Relaxed structures from a DFT study of the coincidence interface of RuAl(110) with Ti-terminated TiN(111)

They can include metastable forms and reference structures, such as a clean host or a free molecule. Learned potentials proposed many of the starting structures, and made any amorphous part.

A slab (Al52N63Ru52Ti84), relaxed in r2SCAN with the first 42 atoms held:
251
Lattice="-2.9827 8.4365 0 -17.8964 -4.2182 0 0 0 28.9123" pbc="T T F"
N -14.582 -3.147 21.69
N -17.565 -2.544 21.69
N -9.611 -1.54 21.69
N -12.594 -0.937 21.69
N -15.577 -0.335 21.69
N -4.64 0.067 21.69
N -18.559 0.268 21.69
N -7.623 0.67 21.69
N -10.605 1.272 21.69
N -13.588 1.875 21.69
N -2.651 2.277 21.69
N -16.571 2.477 21.69
N -5.634 2.879 21.69
N -19.554 3.08 21.69
N -8.617 3.482 21.69
N -11.6 4.084 21.69
N -14.582 4.687 21.69
N -3.646 5.089 21.69
N -6.628 5.691 21.69
N -9.611 6.294 21.69
N -4.64 7.901 21.69
Ti -12.925 -2.611 22.912
Ti -15.908 -2.009 22.912
Ti -7.954 -1.004 22.912
Ti -10.937 -0.402 22.912
Ti 0 0 22.912
Ti -13.919 0.201 22.912
Ti -2.983 0.603 22.912
Ti -16.902 0.803 22.912
Ti -5.965 1.205 22.912
Ti -8.948 1.808 22.912
Ti -11.931 2.41 22.912
Ti -0.994 2.812 22.912
Ti -14.914 3.013 22.912
Ti -3.977 3.415 22.912
Ti -17.896 3.616 22.912
Ti -6.96 4.017 22.912
Ti -9.942 4.62 22.912
Ti -12.925 5.223 22.912
Ti -1.988 5.624 22.912
Ti -4.971 6.227 22.912
Ti -7.954 6.83 22.912
Ru -8.484 3.969 6.946
Ru -8.48 -0.25 7
Ru -5.479 -0.241 6.976
Ru -2.48 -0.233 7.006
Al -9.978 1.861 7.046
Al -6.97 1.871 7.009
Al -3.963 1.878 7.03
Ru -11.487 3.964 6.999
Ru -5.46 3.984 6.951
Ru -2.456 3.99 7.005
Al -9.979 6.075 7.028
Al -6.975 6.082 7.012
Al -12.949 -2.355 7.121
Al -15.916 -2.349 7.125
Ru -11.466 -0.251 7.051
Ru -17.388 -0.236 7.072
Ru -14.435 -0.246 7.084
Al -18.882 1.876 7.114
Al -15.923 1.868 7.14
Al -12.961 1.859 7.108
Al -0.983 1.876 7.086
Ru -20.38 3.985 7.057
Ru -17.413 3.981 7.083
Ru -14.455 3.971 7.063
Al -12.961 6.076 7.078
Al -3.967 6.09 7.053
Al -9.966 3.95 9.035
Al -6.978 3.976 8.994
Al -3.976 4.003 9.04
Al -9.943 -0.275 9.115
Al -6.968 -0.257 9.069
Al -18.899 -0.212 9.139
Al -3.994 -0.225 9.073
Al -1.02 -0.209 9.125
Ru -8.456 1.838 9.098
Ru -5.468 1.878 9.09
Ru -2.492 1.904 9.144
Al -12.938 3.944 9.129
Ru -11.451 6.05 9.138
Ru -8.477 6.079 9.094
Ru -5.491 6.116 9.102
Ru -14.431 -2.35 9.21
Ru -11.441 -2.382 9.187
Ru -17.417 -2.319 9.198
Al -12.931 -0.263 9.17
Al -15.917 -0.233 9.193
Ru -14.425 1.849 9.213
Ru -11.439 1.826 9.161
Ru -17.416 1.885 9.218
Al -18.917 3.998 9.174
Al -15.924 3.967 9.182
Ru -2.504 6.126 9.167
Ru -8.467 3.939 11.102
Ru -5.491 4.02 11.09
Ru -8.433 -0.288 11.207
Ru -5.482 -0.236 11.186
Ru -2.533 -0.194 11.219
Al -9.899 1.8 11.22
Al -6.927 1.855 11.157
Al -3.987 1.905 11.207
Ru -11.415 3.909 11.205
Ru -2.521 4.046 11.208
Al -9.957 6.053 11.211
Al -7.026 6.106 11.166
Al -4.051 6.154 11.219
Al -12.918 -2.384 11.31
Al -15.942 -2.321 11.32
Ru -14.402 -0.262 11.297
Ru -11.401 -0.308 11.25
Ru -17.427 -0.2 11.294
Al -12.892 1.809 11.298
Al -18.945 1.924 11.31
Al -15.917 1.865 11.334
Al -1.041 1.926 11.296
Ru -14.408 3.935 11.271
Ru -20.447 4.035 11.265
Ru -17.438 3.997 11.283
Al -12.901 6.024 11.282
Al -6.982 3.98 13.027
Al -4.083 4.14 13.126
Al -6.885 -0.284 13.22
Al -4.085 -0.181 13.234
Al -9.881 3.811 13.165
Al -12.795 -0.362 13.314
Al -9.803 -0.357 13.27
Al -15.874 -0.235 13.327
Al -18.949 -0.081 13.291
Al -1.18 -0.146 13.304
Al -12.865 3.844 13.27
Al -15.952 3.977 13.287
Al -19.041 4.06 13.305
Ru -8.249 1.805 13.392
Ru -5.391 2 13.439
Ru -5.711 6.141 13.411
Ru -11.384 -2.484 13.523
Ru -14.43 -2.359 13.523
Ru -17.473 -2.248 13.54
Ru -11.258 1.722 13.492
Ru -2.537 2.021 13.542
Ru -11.417 5.96 13.512
Ru -8.57 5.976 13.472
Ru -2.702 6.197 13.489
Ru -14.337 1.802 13.573
Ru -17.457 1.972 13.571
Ti -12.948 -2.548 15.623
Ti -15.924 -2.029 15.628
Ti -2.954 0.599 15.643
Ti -6.028 1.232 15.633
Ti -9.06 1.83 15.623
Ti -4.865 6.235 15.631
Ti -7.891 6.832 15.634
Ti -7.973 -0.985 15.668
Ti -11.022 -0.368 15.717
Ti -14.002 0.212 15.682
Ti -16.906 0.784 15.694
Ti -19.8 1.41 15.68
Ti -11.981 2.43 15.659
Ti -0.991 2.729 15.66
Ti -14.893 3.028 15.664
Ti -3.945 3.347 15.682
Ti -17.827 3.603 15.702
Ti -6.955 4.046 15.661
Ti -20.801 4.202 15.721
Ti -9.969 4.718 15.701
Ti -12.948 5.335 15.661
N -16.209 -3.684 16.835
N -6.286 -0.47 16.796
N -9.318 0.163 16.795
N -12.319 0.771 16.823
N -1.301 1.105 16.828
N -15.259 1.36 16.846
N -4.308 1.719 16.807
N -7.332 2.366 16.792
N -10.319 3.004 16.814
N -13.282 3.609 16.821
N -2.305 3.933 16.81
N -16.227 4.187 16.826
N -5.275 4.548 16.777
N -8.274 5.181 16.811
N -6.242 7.348 16.827
N -11.29 -2.03 16.867
N -14.268 -1.455 16.864
N -17.238 -0.89 16.856
N -18.185 1.942 16.874
N -11.27 5.805 16.856
N -3.251 6.748 16.862
Ti -14.583 -3.14 18.014
Ti -17.547 -2.558 18.029
Ti -9.603 -1.502 18.027
Ti -12.603 -0.911 18.041
Ti -15.592 -0.335 18.04
Ti -4.639 0.069 18.002
Ti -18.564 0.252 18.033
Ti -7.645 0.682 17.984
Ti -10.626 1.306 18.01
Ti -13.602 1.9 18.018
Ti -2.637 2.254 18.019
Ti -16.561 2.486 18.04
Ti -5.635 2.878 18.009
Ti -19.524 3.075 18.049
Ti -8.63 3.493 18.002
Ti -11.621 4.123 18.02
Ti -14.593 4.729 18.014
Ti -3.629 5.072 18.007
Ti -6.601 5.674 17.993
Ti -9.592 6.315 18.014
Ti -4.618 7.888 18.032
N -12.929 -2.593 19.281
N -15.906 -2.004 19.282
N -7.952 -0.985 19.269
N -10.945 -0.379 19.275
N -13.928 0.219 19.279
N -2.978 0.594 19.267
N -16.9 0.807 19.282
N -5.964 1.206 19.253
N -19.877 1.396 19.279
N -8.952 1.822 19.261
N -11.938 2.432 19.273
N -0.993 2.805 19.276
N -14.913 3.032 19.279
N -3.978 3.407 19.262
N -17.884 3.624 19.285
N -6.959 4.018 19.255
N -20.87 4.213 19.282
N -9.945 4.633 19.268
N -12.931 5.245 19.277
N -4.962 6.217 19.268
N -7.944 6.833 19.263
Ti -16.237 -3.676 20.54
Ti -11.266 -2.066 20.536
Ti -14.249 -1.466 20.537
Ti -17.234 -0.866 20.541
Ti -6.3 -0.457 20.526
Ti -9.283 0.15 20.53
Ti -12.264 0.751 20.537
Ti -1.326 1.141 20.536
Ti -15.243 1.347 20.542
Ti -4.309 1.744 20.53
Ti -18.223 1.945 20.54
Ti -7.291 2.349 20.519
Ti -10.274 2.958 20.531
Ti -13.257 3.56 20.533
Ti -2.321 3.952 20.538
Ti -16.238 4.161 20.537
Ti -5.302 4.557 20.533
Ti -8.284 5.164 20.53
Ti -11.268 5.771 20.533
Ti -3.311 6.762 20.534
Ti -6.298 7.368 20.526

A slab (Al51N63Ru51Ti84), relaxed in r2SCAN with the first 42 atoms held:
249
Lattice="-2.9827 8.4365 0 -17.8964 -4.2182 0 0 0 28.9123" pbc="T T F"
N -14.582 -3.147 21.69
N -17.565 -2.544 21.69
N -9.611 -1.54 21.69
N -12.594 -0.937 21.69
N -15.577 -0.335 21.69
N -4.64 0.067 21.69
N -18.559 0.268 21.69
N -7.623 0.67 21.69
N -10.605 1.272 21.69
N -13.588 1.875 21.69
N -2.651 2.277 21.69
N -16.571 2.477 21.69
N -5.634 2.879 21.69
N -19.554 3.08 21.69
N -8.617 3.482 21.69
N -11.6 4.084 21.69
N -14.582 4.687 21.69
N -3.646 5.089 21.69
N -6.628 5.691 21.69
N -9.611 6.294 21.69
N -4.64 7.901 21.69
Ti -12.925 -2.611 22.912
Ti -15.908 -2.009 22.912
Ti -7.954 -1.004 22.912
Ti -10.937 -0.402 22.912
Ti 0 0 22.912
Ti -13.919 0.201 22.912
Ti -2.983 0.603 22.912
Ti -16.902 0.803 22.912
Ti -5.965 1.205 22.912
Ti -8.948 1.808 22.912
Ti -11.931 2.41 22.912
Ti -0.994 2.812 22.912
Ti -14.914 3.013 22.912
Ti -3.977 3.415 22.912
Ti -17.896 3.616 22.912
Ti -6.96 4.017 22.912
Ti -9.942 4.62 22.912
Ti -12.925 5.223 22.912
Ti -1.988 5.624 22.912
Ti -4.971 6.227 22.912
Ti -7.954 6.83 22.912
Ru -8.966 -0.545 7.019
Ru -5.946 -0.543 7.02
Ru -11.98 3.663 7.047
Ru -8.984 3.667 7.001
Ru -5.953 3.676 7.012
Ru -17.907 -0.552 7.13
Ru -14.944 -0.563 7.109
Ru -11.97 -0.561 7.054
Ru -2.963 -0.546 7.072
Al -13.456 1.544 7.139
Al -10.475 1.552 7.086
Al -7.464 1.564 7.069
Al -4.456 1.569 7.096
Ru -17.909 3.665 7.143
Ru -14.944 3.656 7.114
Ru -2.961 3.678 7.081
Al -13.451 5.779 7.098
Al -10.458 5.783 7.059
Al -7.457 5.774 7.062
Al -4.463 5.778 7.112
Ru -2.977 7.889 7.126
Al -16.417 -2.661 7.181
Al -13.446 -2.665 7.156
Al -16.424 1.549 7.179
Al -19.389 1.562 7.174
Al -1.484 1.56 7.156
Al -7.476 3.672 9.041
Al -10.442 -0.572 9.092
Al -7.442 -0.549 9.058
Al -4.481 -0.531 9.129
Al -10.464 3.65 9.09
Al -4.5 3.686 9.124
Ru -8.961 5.767 9.135
Ru -11.923 -2.706 9.206
Al -16.412 -0.564 9.225
Al -13.422 -0.583 9.174
Ru -14.918 1.526 9.246
Ru -11.938 1.522 9.193
Ru -8.961 1.56 9.166
Ru -5.972 1.575 9.161
Ru -2.999 1.583 9.208
Al -16.408 3.64 9.238
Al -13.417 3.629 9.189
Al -19.407 3.669 9.246
Al -1.527 3.681 9.222
Ru -11.933 5.744 9.155
Ru -5.985 5.797 9.166
Ru -3.012 5.8 9.226
Al -4.495 7.908 9.206
Ru -14.916 -2.685 9.255
Ru -17.912 -2.649 9.258
Ru -17.913 1.552 9.261
Ru -11.87 -0.622 11.229
Ru -8.893 -0.573 11.165
Ru -5.997 -0.536 11.227
Al -7.459 1.564 11.219
Ru -8.928 3.679 11.194
Ru -6.102 3.702 11.215
Al -10.426 5.758 11.246
Al -7.5 5.84 11.242
Al -13.378 -2.715 11.332
Ru -14.887 -0.594 11.314
Ru -17.922 -0.54 11.325
Ru -3.037 -0.493 11.296
Al -13.384 1.504 11.32
Al -10.414 1.508 11.269
Al -19.452 1.569 11.34
Al -4.535 1.596 11.273
Al -1.537 1.601 11.338
Ru -17.906 3.645 11.349
Ru -14.877 3.62 11.324
Ru -11.862 3.61 11.276
Ru -3.108 3.71 11.289
Al -13.35 5.711 11.289
Al -4.571 5.819 11.3
Ru -3.031 7.902 11.346
Al -16.412 -2.672 11.367
Al -16.4 1.535 11.366
Al -10.26 -0.614 13.18
Al -7.42 -0.357 13.233
Al -13.268 -0.704 13.287
Al -16.37 -0.562 13.332
Al -4.518 -0.379 13.291
Al -10.382 3.504 13.286
Al -13.304 3.581 13.323
Al -4.883 3.591 13.285
Al -1.62 3.774 13.277
Ru -7.728 3.443 13.446
Al -19.433 3.634 13.378
Al -16.38 3.614 13.353
Al -4.582 7.955 13.366
Ru -11.751 -2.759 13.513
Ru -11.84 1.378 13.53
Ru -3.075 1.748 13.547
Ru -11.764 5.768 13.504
Ru -8.943 5.811 13.538
Ru -6.177 5.786 13.487
Ru -3.198 5.784 13.524
Ru -14.835 -2.695 13.559
Ru -17.92 -2.612 13.6
Ru -17.966 1.52 13.56
Ru -14.845 1.502 13.589
Ti -8.893 1.853 15.471
Ti -13.003 -2.59 15.636
Ti -5.928 1.228 15.556
Ti -19.838 1.445 15.637
Ti -6.937 4.049 15.628
Ti -12.99 5.285 15.641
Ti -4.941 6.195 15.618
Ti -15.929 -2.044 15.691
Ti -18.822 -1.457 15.692
Ti -7.98 -1.027 15.708
Ti -11.054 -0.372 15.69
Ti -13.971 0.254 15.713
Ti -2.974 0.568 15.669
Ti -16.877 0.877 15.713
Ti -11.936 2.474 15.678
Ti -14.922 3.051 15.695
Ti -3.858 3.403 15.707
Ti -17.9 3.63 15.747
Ti -9.942 4.692 15.69
Ti -7.962 6.794 15.657
Ti -2.992 8.413 15.695
N -9.312 0.161 16.729
N -11.312 -2.038 16.848
N -17.237 -0.842 16.845
N -6.291 -0.448 16.765
N -12.288 0.787 16.84
N -1.321 1.12 16.84
N -4.293 1.729 16.799
N -7.28 2.343 16.751
N -10.245 2.955 16.767
N -13.275 3.595 16.836
N -2.274 3.961 16.824
N -16.257 4.186 16.847
N -5.253 4.551 16.819
N -8.266 5.154 16.834
N -6.279 7.331 16.841
N -16.256 -3.681 16.85
N -14.29 -1.44 16.863
N -15.235 1.38 16.89
N -18.207 1.961 16.894
N -11.286 5.77 16.851
N -3.291 6.752 16.868
Ti -14.589 -3.128 18.037
Ti -17.563 -2.546 18.036
Ti -9.609 -1.516 18.015
Ti -12.621 -0.916 18.036
Ti -15.599 -0.317 18.049
Ti -4.656 0.064 17.999
Ti -18.558 0.278 18.033
Ti -7.633 0.674 17.957
Ti -10.584 1.284 17.973
Ti -13.586 1.908 18.037
Ti -2.647 2.265 18.028
Ti -5.629 2.859 17.985
Ti -8.608 3.467 17.979
Ti -11.61 4.119 18.018
Ti -14.598 4.717 18.008
Ti -3.618 5.08 18.021
Ti -6.603 5.67 18.012
Ti -9.606 6.304 18.023
Ti -4.637 7.887 18.037
Ti -16.558 2.504 18.062
Ti -19.538 3.087 18.055
N -5.967 1.203 19.243
N -8.942 1.809 19.242
N -12.931 -2.59 19.285
N -15.912 -1.997 19.29
N -7.956 -0.987 19.258
N -10.938 -0.38 19.262
N -0.004 0.001 19.285
N -13.921 0.22 19.286
N -2.985 0.596 19.267
N -16.902 0.815 19.294
N -19.882 1.407 19.287
N -11.919 2.425 19.266
N -0.995 2.814 19.281
N -14.909 3.036 19.29
N -3.977 3.408 19.264
N -17.897 3.63 19.294
N -6.955 4.006 19.258
N -9.936 4.623 19.261
N -12.925 5.241 19.271
N -4.967 6.22 19.273
N -7.95 6.831 19.263
Ti -16.241 -3.673 20.544
Ti -11.266 -2.064 20.532
Ti -14.25 -1.462 20.543
Ti -17.233 -0.863 20.545
Ti -6.302 -0.46 20.525
Ti -9.279 0.147 20.526
Ti -12.256 0.751 20.535
Ti -1.326 1.142 20.539
Ti -15.241 1.349 20.545
Ti -4.306 1.744 20.529
Ti -18.226 1.946 20.54
Ti -7.289 2.348 20.514
Ti -10.273 2.955 20.52
Ti -13.258 3.563 20.534
Ti -2.318 3.954 20.541
Ti -16.24 4.166 20.541
Ti -5.303 4.554 20.53
Ti -8.287 5.159 20.526
Ti -11.269 5.768 20.531
Ti -3.314 6.764 20.536
Ti -6.302 7.369 20.532

A slab (Al53N63Ru53Ti84), relaxed in r2SCAN with the first 42 atoms held:
253
Lattice="-2.9827 8.4365 0 -17.8964 -4.2182 0 0 0 28.9123" pbc="T T F"
N -14.582 -3.147 21.69
N -17.565 -2.544 21.69
N -9.611 -1.54 21.69
N -12.594 -0.937 21.69
N -15.577 -0.335 21.69
N -4.64 0.067 21.69
N -18.559 0.268 21.69
N -7.623 0.67 21.69
N -10.605 1.272 21.69
N -13.588 1.875 21.69
N -2.651 2.277 21.69
N -16.571 2.477 21.69
N -5.634 2.879 21.69
N -19.554 3.08 21.69
N -8.617 3.482 21.69
N -11.6 4.084 21.69
N -14.582 4.687 21.69
N -3.646 5.089 21.69
N -6.628 5.691 21.69
N -9.611 6.294 21.69
N -4.64 7.901 21.69
Ti -12.925 -2.611 22.912
Ti -15.908 -2.009 22.912
Ti -7.954 -1.004 22.912
Ti -10.937 -0.402 22.912
Ti 0 0 22.912
Ti -13.919 0.201 22.912
Ti -2.983 0.603 22.912
Ti -16.902 0.803 22.912
Ti -5.965 1.205 22.912
Ti -8.948 1.808 22.912
Ti -11.931 2.41 22.912
Ti -0.994 2.812 22.912
Ti -14.914 3.013 22.912
Ti -3.977 3.415 22.912
Ti -17.896 3.616 22.912
Ti -6.96 4.017 22.912
Ti -9.942 4.62 22.912
Ti -12.925 5.223 22.912
Ti -1.988 5.624 22.912
Ti -4.971 6.227 22.912
Ti -7.954 6.83 22.912
Ru -8.944 -0.865 6.805
Ru -5.911 -0.883 6.79
Al -10.522 1.234 6.811
Al -7.405 1.241 6.819
Al -4.427 1.241 6.818
Al -1.309 1.252 6.81
Ru -8.953 3.347 6.823
Ru -2.89 3.347 6.807
Ru -5.919 3.365 6.786
Ru -5.86 7.576 6.83
Ru -17.752 -0.853 6.872
Ru -11.976 -0.882 6.873
Al -19.286 1.211 6.931
Ru -11.964 3.363 6.883
Al -13.431 5.486 6.929
Al -10.431 5.461 6.891
Al -7.406 5.46 6.876
Al -4.387 5.457 6.894
Ru -2.856 7.557 6.895
Al -16.312 -2.983 6.994
Al -13.406 -2.994 7.002
Ru -14.864 -0.868 6.959
Al -13.419 1.248 6.991
Al -16.325 1.258 7.002
Ru -17.838 3.338 6.97
Ru -14.882 3.363 6.965
Ru -9.013 1.227 8.816
Ru -2.817 1.257 8.815
Al -10.466 -0.894 8.885
Al -7.413 -0.879 8.852
Al -4.41 -0.863 8.891
Ru -5.913 1.239 8.909
Al -7.419 3.349 8.88
Al -10.446 3.35 8.937
Al -4.426 3.365 8.853
Al -1.366 3.378 8.883
Ru -8.907 5.457 8.95
Ru -17.817 -2.956 9.041
Ru -11.913 1.22 9.037
Ru -11.918 5.434 8.987
Ru -5.911 5.469 8.954
Ru -2.903 5.491 8.989
Al -4.375 7.572 8.956
Ru -14.858 -2.971 9.111
Al -16.34 -0.86 9.053
Al -13.384 -0.879 9.054
Ru -14.869 1.232 9.11
Ru -17.83 1.273 9.069
Al -16.358 3.35 9.089
Al -13.389 3.328 9.057
Al -19.327 3.374 9.069
Ru -14.883 5.428 9.071
Al -7.672 1.201 10.731
Al -4.146 1.298 10.735
Ru -8.98 -0.952 10.923
Ru -2.856 3.442 10.917
Ru -5.935 -0.86 11.031
Ru -8.941 3.339 11.01
Ru -5.913 3.32 11.033
Al -10.4 5.386 11.049
Al -4.435 5.534 11.05
Ru -5.884 7.591 11.034
Ru -11.862 -0.92 11.125
Ru -17.861 -0.822 11.115
Al -10.399 1.203 11.118
Al -1.427 1.28 11.131
Al -7.406 5.464 11.058
Al -13.357 -2.991 11.238
Al -16.366 -2.943 11.227
Ru -14.856 -0.872 11.203
Al -16.37 1.247 11.234
Al -13.356 1.198 11.228
Al -19.334 1.333 11.16
Ru -14.873 3.311 11.199
Ru -11.884 3.289 11.151
Ru -17.842 3.381 11.209
Al -13.381 5.365 11.167
Ru -2.937 7.629 11.171
Al -5.901 1.21 12.335
Al -7.633 -1.15 12.86
Al -4.211 3.625 12.852
Al -4.202 -0.975 13.035
Al -7.666 3.492 13.011
Al -10.271 -0.998 13.106
Al -1.555 3.464 13.08
Al -13.259 -0.916 13.217
Al -16.425 -0.815 13.189
Ru -8.662 1.116 13.235
Al -13.381 3.232 13.227
Al -10.328 3.218 13.169
Al -4.496 7.721 13.212
Ru -3.128 1.388 13.271
Al -16.365 3.331 13.276
Al -19.348 3.448 13.256
Ru -17.95 1.264 13.446
Ru -11.826 5.249 13.404
Ru -14.775 5.403 13.449
Ru -5.925 5.413 13.406
Ru -8.933 5.521 13.411
Ru -3.012 5.651 13.396
Ru -14.839 -2.931 13.507
Ru -17.925 -2.843 13.493
Ru -11.737 1.138 13.487
Ru -14.877 1.18 13.502
Ru -5.841 2.607 14.145
Ru -6.044 -0.107 14.207
Ti -12.969 -2.617 15.61
Ti -15.875 -2.062 15.63
Ti -18.801 -1.447 15.633
Ti -7.993 -0.986 15.639
Ti -11.015 -0.357 15.645
Ti -2.942 0.568 15.606
Ti -16.847 0.862 15.618
Ti -19.821 1.408 15.589
Ti -8.954 1.86 15.594
Ti -11.944 2.463 15.614
Ti -3.95 3.422 15.642
Ti -20.859 4.179 15.611
Ti -9.983 4.704 15.63
Ti -13.005 5.268 15.585
Ti -4.921 6.181 15.611
Ti -13.922 0.264 15.665
Ti -14.909 3.041 15.69
Ti -17.879 3.608 15.678
Ti -6.957 4.074 15.723
Ti -7.924 6.779 15.723
Ti -5.938 1.285 16.059
N -16.235 -3.694 16.794
N -11.314 -2.036 16.815
N -14.271 -1.444 16.81
N -17.208 -0.853 16.775
N -9.316 0.178 16.773
N -12.271 0.781 16.818
N -1.294 1.121 16.78
N -18.19 1.945 16.838
N -10.297 2.982 16.781
N -13.277 3.592 16.799
N -2.267 3.942 16.77
N -16.248 4.172 16.811
N -5.277 4.552 16.846
N -11.303 5.793 16.818
N -3.267 6.738 16.82
N -6.262 7.35 16.813
N -15.224 1.366 16.854
N -4.204 1.743 16.886
N -7.368 2.39 16.92
N -8.323 5.163 16.882
N -6.324 -0.493 16.953
Ti -14.581 -3.139 18.003
Ti -17.548 -2.552 17.988
Ti -9.64 -1.517 17.99
Ti -12.624 -0.922 18.012
Ti -15.586 -0.32 18.005
Ti -18.531 0.269 17.989
Ti -10.627 1.301 17.983
Ti -13.583 1.904 18.021
Ti -2.61 2.268 18.012
Ti -16.552 2.493 18.03
Ti -19.534 3.079 18.014
Ti -8.66 3.501 18.029
Ti -11.629 4.108 17.976
Ti -14.595 4.716 17.994
Ti -3.597 5.074 17.998
Ti -6.599 5.699 18.036
Ti -4.621 7.886 17.999
Ti -4.602 0.039 18.095
Ti -7.689 0.664 18.07
Ti -5.624 2.922 18.119
Ti -9.63 6.309 18.052
N -12.931 -2.595 19.267
N -15.906 -2.002 19.261
N -18.865 -1.402 19.259
N -7.985 -1.002 19.284
N -10.95 -0.384 19.257
N -13.923 0.215 19.267
N -2.947 0.599 19.271
N -16.894 0.809 19.268
N -5.963 1.208 19.307
N -19.867 1.406 19.262
N -8.975 1.819 19.278
N -11.938 2.429 19.264
N -14.911 3.032 19.27
N -3.945 3.42 19.277
N -17.892 3.623 19.268
N -6.971 4.03 19.293
N -20.864 4.217 19.257
N -9.972 4.626 19.282
N -12.939 5.243 19.26
N -4.951 6.227 19.267
N -7.951 6.822 19.294
Ti -16.238 -3.676 20.531
Ti -11.271 -2.066 20.529
Ti -14.252 -1.465 20.532
Ti -17.231 -0.866 20.529
Ti -6.3 -0.455 20.548
Ti -9.293 0.141 20.536
Ti -12.264 0.746 20.532
Ti -1.316 1.141 20.524
Ti -15.244 1.344 20.532
Ti -4.3 1.749 20.542
Ti -18.223 1.944 20.526
Ti -7.291 2.352 20.546
Ti -10.285 2.954 20.53
Ti -13.261 3.561 20.528
Ti -2.314 3.955 20.528
Ti -16.241 4.163 20.53
Ti -5.296 4.564 20.536
Ti -8.284 5.161 20.534
Ti -11.278 5.765 20.529
Ti -3.309 6.766 20.525
Ti -6.29 7.371 20.538
